Relaxed structures from a DFT study of CH4 adsorbed on bare Ru(0001)

They can include metastable forms and reference structures, such as a clean host or a free molecule. Learned potentials proposed many of the starting structures, and made any amorphous part.

A slab (CH4Ru64), relaxed in r2SCAN+rVV10 with the first 32 atoms held:
69
Lattice="10.788 0 0 -5.394 9.3427 0 0 0 23" pbc="T T F"
Ru 0 1.557 5
Ru 2.697 1.557 5
Ru 5.394 1.557 5
Ru 8.091 1.557 5
Ru -1.349 3.893 5
Ru 1.349 3.893 5
Ru 4.045 3.893 5
Ru 6.743 3.893 5
Ru -2.697 6.229 5
Ru 0 6.229 5
Ru 2.697 6.229 5
Ru 5.394 6.229 5
Ru -4.045 8.564 5
Ru -1.349 8.564 5
Ru 1.349 8.564 5
Ru 4.045 8.564 5
Ru 1.349 0.779 7.126
Ru 4.045 0.779 7.126
Ru 6.743 0.779 7.126
Ru 9.44 0.779 7.126
Ru 0 3.114 7.126
Ru 2.697 3.114 7.126
Ru 5.394 3.114 7.126
Ru 8.091 3.114 7.126
Ru -1.349 5.45 7.126
Ru 1.349 5.45 7.126
Ru 4.045 5.45 7.126
Ru 6.743 5.45 7.126
Ru -2.697 7.786 7.126
Ru 0 7.786 7.126
Ru 2.697 7.786 7.126
Ru 5.394 7.786 7.126
Ru 2.707 1.552 9.249
Ru 5.402 1.552 9.248
Ru 8.102 1.552 9.248
Ru -1.338 3.887 9.248
Ru 1.358 3.887 9.245
Ru 4.054 3.887 9.248
Ru 6.752 3.887 9.245
Ru -2.688 6.225 9.248
Ru 0.01 6.224 9.246
Ru 2.706 6.224 9.246
Ru 5.404 6.224 9.248
Ru -1.339 8.559 9.245
Ru 1.358 8.558 9.247
Ru 4.056 8.559 9.245
Ru 0.009 1.552 9.252
Ru -4.036 8.559 9.251
Ru 1.352 0.776 11.316
Ru 4.061 0.777 11.294
Ru 6.747 0.775 11.297
Ru 9.434 0.775 11.295
Ru 0 3.121 11.294
Ru 2.708 3.121 11.295
Ru 5.397 3.111 11.297
Ru 8.097 3.111 11.296
Ru -1.343 5.448 11.296
Ru 1.353 5.444 11.297
Ru 4.049 5.448 11.296
Ru 6.747 5.449 11.296
Ru -2.688 7.773 11.294
Ru 0.002 7.784 11.297
Ru 2.704 7.785 11.297
Ru 5.393 7.774 11.296
H 1.017 0.735 13.685
H 2.637 0.34 14.336
C 1.739 0.935 14.493
H 1.988 1.994 14.498
H 1.262 0.652 15.43

A slab (CH4Ru64), relaxed in r2SCAN+rVV10 with the first 32 atoms held:
69
Lattice="10.788 0 0 -5.394 9.3427 0 0 0 23" pbc="T T F"
Ru 0 1.557 5
Ru 2.697 1.557 5
Ru 5.394 1.557 5
Ru 8.091 1.557 5
Ru -1.349 3.893 5
Ru 1.349 3.893 5
Ru 4.045 3.893 5
Ru 6.743 3.893 5
Ru -2.697 6.229 5
Ru 0 6.229 5
Ru 2.697 6.229 5
Ru 5.394 6.229 5
Ru -4.045 8.564 5
Ru -1.349 8.564 5
Ru 1.349 8.564 5
Ru 4.045 8.564 5
Ru 1.349 0.779 7.126
Ru 4.045 0.779 7.126
Ru 6.743 0.779 7.126
Ru 9.44 0.779 7.126
Ru 0 3.114 7.126
Ru 2.697 3.114 7.126
Ru 5.394 3.114 7.126
Ru 8.091 3.114 7.126
Ru -1.349 5.45 7.126
Ru 1.349 5.45 7.126
Ru 4.045 5.45 7.126
Ru 6.743 5.45 7.126
Ru -2.697 7.786 7.126
Ru 0 7.786 7.126
Ru 2.697 7.786 7.126
Ru 5.394 7.786 7.126
Ru 5.402 1.552 9.248
Ru 8.102 1.551 9.248
Ru -1.338 3.886 9.248
Ru 1.358 3.887 9.244
Ru 4.054 3.886 9.248
Ru 6.752 3.887 9.245
Ru -2.688 6.225 9.248
Ru 0.01 6.224 9.246
Ru 2.705 6.224 9.246
Ru 5.404 6.224 9.248
Ru -4.036 8.559 9.25
Ru -1.34 8.559 9.245
Ru 1.358 8.558 9.246
Ru 4.056 8.559 9.244
Ru 0.009 1.552 9.251
Ru 2.706 1.552 9.253
Ru 1.354 0.777 11.321
Ru 4.064 0.776 11.294
Ru 6.747 0.774 11.296
Ru 9.431 0.777 11.293
Ru -0.001 3.123 11.294
Ru 2.709 3.125 11.295
Ru 5.397 3.11 11.296
Ru 8.098 3.11 11.296
Ru -1.343 5.449 11.296
Ru 1.353 5.444 11.297
Ru 4.048 5.448 11.296
Ru 6.747 5.45 11.296
Ru -2.686 7.772 11.294
Ru 0.002 7.785 11.297
Ru 2.705 7.785 11.297
Ru 5.393 7.77 11.294
H 1.708 1.095 13.58
H 0.31 0.088 14.114
C 1.243 0.556 14.424
H -3.451 9.142 14.772
H 1.046 1.292 15.202

A slab (CH4Ru64), relaxed in r2SCAN+rVV10 with the first 32 atoms held:
69
Lattice="10.788 0 0 -5.394 9.3427 0 0 0 23" pbc="T T F"
Ru 0 1.557 5
Ru 2.697 1.557 5
Ru 5.394 1.557 5
Ru 8.091 1.557 5
Ru -1.349 3.893 5
Ru 1.349 3.893 5
Ru 4.045 3.893 5
Ru 6.743 3.893 5
Ru -2.697 6.229 5
Ru 0 6.229 5
Ru 2.697 6.229 5
Ru 5.394 6.229 5
Ru -4.045 8.564 5
Ru -1.349 8.564 5
Ru 1.349 8.564 5
Ru 4.045 8.564 5
Ru 1.349 0.779 7.126
Ru 4.045 0.779 7.126
Ru 6.743 0.779 7.126
Ru 9.44 0.779 7.126
Ru 0 3.114 7.126
Ru 2.697 3.114 7.126
Ru 5.394 3.114 7.126
Ru 8.091 3.114 7.126
Ru -1.349 5.45 7.126
Ru 1.349 5.45 7.126
Ru 4.045 5.45 7.126
Ru 6.743 5.45 7.126
Ru -2.697 7.786 7.126
Ru 0 7.786 7.126
Ru 2.697 7.786 7.126
Ru 5.394 7.786 7.126
Ru 5.401 1.551 9.248
Ru 8.102 1.551 9.248
Ru -1.338 3.886 9.248
Ru 1.358 3.887 9.244
Ru 4.054 3.886 9.249
Ru 6.752 3.887 9.244
Ru -2.688 6.225 9.248
Ru 0.01 6.224 9.246
Ru 2.705 6.224 9.246
Ru 5.404 6.225 9.248
Ru -1.34 8.559 9.244
Ru 1.358 8.558 9.246
Ru 4.056 8.559 9.244
Ru 0.009 1.552 9.253
Ru 2.706 1.552 9.25
Ru -4.037 8.559 9.251
Ru 1.352 0.776 11.323
Ru 4.065 0.778 11.293
Ru 6.747 0.774 11.296
Ru 9.429 0.775 11.293
Ru -0.002 3.126 11.293
Ru 2.71 3.125 11.294
Ru 5.396 3.11 11.296
Ru 8.098 3.11 11.296
Ru -1.342 5.449 11.296
Ru 1.353 5.443 11.297
Ru 4.048 5.449 11.296
Ru 6.748 5.45 11.296
Ru -2.687 7.769 11.293
Ru 0.001 7.785 11.297
Ru 2.705 7.786 11.297
Ru 5.392 7.77 11.295
H 0.894 0.982 13.541
H 2.448 0.201 14.036
C 1.566 0.736 14.383
H 1.859 1.671 14.857
H 0.999 0.107 15.069

A slab (CH4Ru64), relaxed in r2SCAN+rVV10 with the first 32 atoms held:
69
Lattice="10.788 0 0 -5.394 9.3427 0 0 0 23" pbc="T T F"
Ru 0 1.557 5
Ru 2.697 1.557 5
Ru 5.394 1.557 5
Ru 8.091 1.557 5
Ru -1.349 3.893 5
Ru 1.349 3.893 5
Ru 4.045 3.893 5
Ru 6.743 3.893 5
Ru -2.697 6.229 5
Ru 0 6.229 5
Ru 2.697 6.229 5
Ru 5.394 6.229 5
Ru -4.045 8.564 5
Ru -1.349 8.564 5
Ru 1.349 8.564 5
Ru 4.045 8.564 5
Ru 1.349 0.779 7.126
Ru 4.045 0.779 7.126
Ru 6.743 0.779 7.126
Ru 9.44 0.779 7.126
Ru 0 3.114 7.126
Ru 2.697 3.114 7.126
Ru 5.394 3.114 7.126
Ru 8.091 3.114 7.126
Ru -1.349 5.45 7.126
Ru 1.349 5.45 7.126
Ru 4.045 5.45 7.126
Ru 6.743 5.45 7.126
Ru -2.697 7.786 7.126
Ru 0 7.786 7.126
Ru 2.697 7.786 7.126
Ru 5.394 7.786 7.126
Ru 0.009 1.552 9.246
Ru 2.707 1.552 9.247
Ru 5.403 1.552 9.246
Ru 8.101 1.552 9.247
Ru -1.339 3.889 9.25
Ru 1.358 3.888 9.247
Ru 4.055 3.888 9.248
Ru 6.752 3.888 9.246
Ru -2.688 6.223 9.246
Ru 0.01 6.223 9.246
Ru 2.706 6.223 9.247
Ru 5.404 6.223 9.247
Ru -4.035 8.558 9.25
Ru -1.339 8.559 9.246
Ru 1.357 8.558 9.25
Ru 4.055 8.559 9.246
Ru 1.354 0.776 11.297
Ru 4.05 0.778 11.297
Ru 6.747 0.776 11.297
Ru 9.444 0.776 11.297
Ru 0.006 3.112 11.297
Ru 2.701 3.111 11.297
Ru 5.399 3.111 11.297
Ru 8.095 3.111 11.297
Ru -1.344 5.44 11.297
Ru 1.355 5.446 11.296
Ru 4.051 5.448 11.297
Ru 6.745 5.446 11.296
Ru -2.698 7.786 11.297
Ru 0.011 7.787 11.297
Ru 2.702 7.782 11.297
Ru 5.399 7.782 11.297
H -1.335 5.948 14.306
H -2.226 7.489 14.328
H -0.446 7.49 14.322
C -1.334 6.972 14.684
H -1.331 6.958 15.773

A slab (CH4Ru64), relaxed in rev-vdW-DF2 with the first 32 atoms held:
69
Lattice="10.8452 0 0 -5.4226 9.3922 0 0 0 23.1219" pbc="T T F"
Ru 0 1.565 5.027
Ru 2.711 1.565 5.027
Ru 5.423 1.565 5.027
Ru 8.134 1.565 5.027
Ru -1.356 3.914 5.027
Ru 1.356 3.914 5.027
Ru 4.066 3.914 5.027
Ru 6.779 3.914 5.027
Ru -2.711 6.262 5.027
Ru 0 6.262 5.027
Ru 2.711 6.262 5.027
Ru 5.423 6.262 5.027
Ru -4.066 8.609 5.027
Ru -1.356 8.609 5.027
Ru 1.356 8.609 5.027
Ru 4.066 8.609 5.027
Ru 1.356 0.783 7.164
Ru 4.066 0.783 7.164
Ru 6.779 0.783 7.164
Ru 9.49 0.783 7.164
Ru 0 3.131 7.164
Ru 2.711 3.131 7.164
Ru 5.423 3.131 7.164
Ru 8.134 3.131 7.164
Ru -1.356 5.479 7.164
Ru 1.356 5.479 7.164
Ru 4.066 5.479 7.164
Ru 6.779 5.479 7.164
Ru -2.711 7.827 7.164
Ru 0 7.827 7.164
Ru 2.711 7.827 7.164
Ru 5.423 7.827 7.164
Ru 0.007 1.562 9.297
Ru 2.718 1.561 9.297
Ru 5.429 1.561 9.295
Ru 8.142 1.561 9.295
Ru -1.348 3.909 9.295
Ru 1.363 3.909 9.294
Ru 4.074 3.909 9.295
Ru 6.786 3.909 9.294
Ru -2.704 6.258 9.295
Ru 0.007 6.258 9.294
Ru 2.718 6.258 9.294
Ru 5.43 6.258 9.295
Ru -4.06 8.606 9.295
Ru -1.349 8.606 9.294
Ru 1.363 8.605 9.294
Ru 4.074 8.606 9.294
Ru 1.359 0.783 11.365
Ru 4.074 0.781 11.357
Ru 6.781 0.78 11.358
Ru 9.488 0.781 11.357
Ru 0.002 3.133 11.357
Ru 2.716 3.133 11.358
Ru 5.425 3.129 11.358
Ru 8.138 3.129 11.358
Ru -1.352 5.478 11.358
Ru 1.359 5.476 11.358
Ru 4.069 5.478 11.358
Ru 6.781 5.478 11.358
Ru -2.706 7.822 11.357
Ru 0.002 7.826 11.358
Ru 2.715 7.826 11.358
Ru 5.423 7.821 11.357
H 1.382 1.072 14.105
H -3.239 9.014 14.791
H -5.03 9.124 14.772
C 1.325 0.298 14.888
H 1.345 0.788 15.87

A slab (CH4Ru64), relaxed in vdW-DF2 with the first 32 atoms held:
69
Lattice="11.1785 0 0 -5.5893 9.6809 0 0 0 23.8326" pbc="T T F"
Ru 0 1.613 5.181
Ru 2.795 1.613 5.181
Ru 5.589 1.613 5.181
Ru 8.384 1.613 5.181
Ru -1.398 4.034 5.181
Ru 1.398 4.034 5.181
Ru 4.191 4.034 5.181
Ru 6.987 4.034 5.181
Ru -2.795 6.455 5.181
Ru 0 6.455 5.181
Ru 2.795 6.455 5.181
Ru 5.589 6.455 5.181
Ru -4.191 8.874 5.181
Ru -1.398 8.874 5.181
Ru 1.398 8.874 5.181
Ru 4.191 8.874 5.181
Ru 1.398 0.807 7.384
Ru 4.191 0.807 7.384
Ru 6.987 0.807 7.384
Ru 9.782 0.807 7.384
Ru 0 3.227 7.384
Ru 2.795 3.227 7.384
Ru 5.589 3.227 7.384
Ru 8.384 3.227 7.384
Ru -1.398 5.647 7.384
Ru 1.398 5.647 7.384
Ru 4.191 5.647 7.384
Ru 6.987 5.647 7.384
Ru -2.795 8.068 7.384
Ru 0 8.068 7.384
Ru 2.795 8.068 7.384
Ru 5.589 8.068 7.384
Ru 0.007 1.61 9.581
Ru 2.801 1.61 9.58
Ru 5.595 1.61 9.581
Ru 8.39 1.61 9.58
Ru -1.391 4.03 9.58
Ru 1.404 4.03 9.581
Ru 4.198 4.03 9.58
Ru 6.993 4.03 9.58
Ru -2.788 6.451 9.58
Ru 0.006 6.45 9.58
Ru 2.801 6.451 9.58
Ru 5.596 6.45 9.58
Ru -4.186 8.871 9.58
Ru -1.391 8.871 9.581
Ru 1.404 8.871 9.58
Ru 4.198 8.871 9.58
Ru 1.397 0.804 11.704
Ru 4.197 0.804 11.704
Ru 6.989 0.805 11.705
Ru 9.784 0.806 11.705
Ru 0.002 3.226 11.705
Ru 2.797 3.229 11.704
Ru 5.593 3.226 11.704
Ru 8.386 3.225 11.705
Ru -1.394 5.646 11.705
Ru 1.4 5.646 11.705
Ru 4.195 5.646 11.705
Ru 6.989 5.646 11.705
Ru -2.792 8.065 11.704
Ru 0.002 8.066 11.705
Ru 2.797 8.066 11.705
Ru 5.592 8.066 11.705
H 3.735 1.053 15.119
H 2.915 2.632 15.134
H 1.957 1.132 15.171
C 2.88 1.608 15.507
H 2.912 1.614 16.596
